Relaxed crystal structures

CdIn2Se4 (I-4), relaxed in r2SCAN:
{"group": "I-4", "cell": {"a": 5.94, "c": 11.664}, "sites": [["Cd", "2a", 0, 0, 0], ["In", "2b", 0, 0, 0.5], ["In", "2c", 0, 0.5, 0.25], ["Se", "8g", 0.2716, 0.2372, 0.1359]]}

CdIn2Se4 (P-42m), relaxed in r2SCAN:
{"group": "P-42m", "cell": {"a": 5.836, "c": 6.026}, "sites": [["Cd", "1a", 0, 0, 0], ["In", "2f", 0.5, 0, 0.5], ["Se", "4n", 0.272, 0.272, 0.236]]}

ZnIn2Se4 (I-42m), relaxed in r2SCAN:
{"group": "I-42m", "cell": {"a": 5.806, "c": 11.441}, "sites": [["Zn", "2a", 0, 0, 0], ["In", "4d", 0, 0.5, 0.25], ["Se", "8i", 0.259, 0.259, 0.1097]]}

InAlSe2 (P-6m2), relaxed in r2SCAN:
{"group": "P-6m2", "cell": {"a": 3.895, "c": 17.274}, "sites": [["In", "2h", "1/3", "2/3", 0.0807], ["Se", "2i", "2/3", "1/3", 0.1584], ["Al", "2i", "2/3", "1/3", 0.4255], ["Se", "2h", "1/3", "2/3", 0.3632]]}
